Relaxed structures: Hf3Sb2S3

Films of Hf3Sb2S3 were cut with (10-10) or (10-11) faces. Each has the bulk's composition, and bare surfaces. Indices refer to the conventional cell of the ordered crystal (P-62m). The in-plane lattice was held at the bulk's, and all atoms relaxed.

The (10-11) surface of Hf3Sb2S3 (P-62m), 10.0 Å film, relaxed in PBEsol (VASP):
24
Lattice="8.2153 0 0 -3.1645 6.4793 0 0 0 22.2499" pbc="T T F"
S 1.561 2.068 6.533
Sb 5.182 2.257 7.134
S -1.422 5.125 7.564
Hf -0.25 2.9 7.913
Hf 2.874 0.858 8.102
Sb 1.842 5.02 8.262
S 7.746 0.588 8.728
Hf 4.766 4.606 8.966
Hf 5.474 0.94 9.944
S 3.487 2.602 9.953
Sb -1.215 3.243 10.614
Hf 1.608 3.884 11.125
S 0.477 6.198 11.125
Sb 3.848 5.716 11.636
S 1.463 1.613 12.297
Hf -1.612 5.504 12.306
Hf 7.311 1.836 13.284
S 5.484 3.496 13.522
Sb 0.567 4.397 13.988
Hf 3.216 1.024 14.147
Hf 3.526 4.744 14.337
S 5.656 0.557 14.686
Sb 0.693 0.064 15.116
S 3.068 2.804 15.717
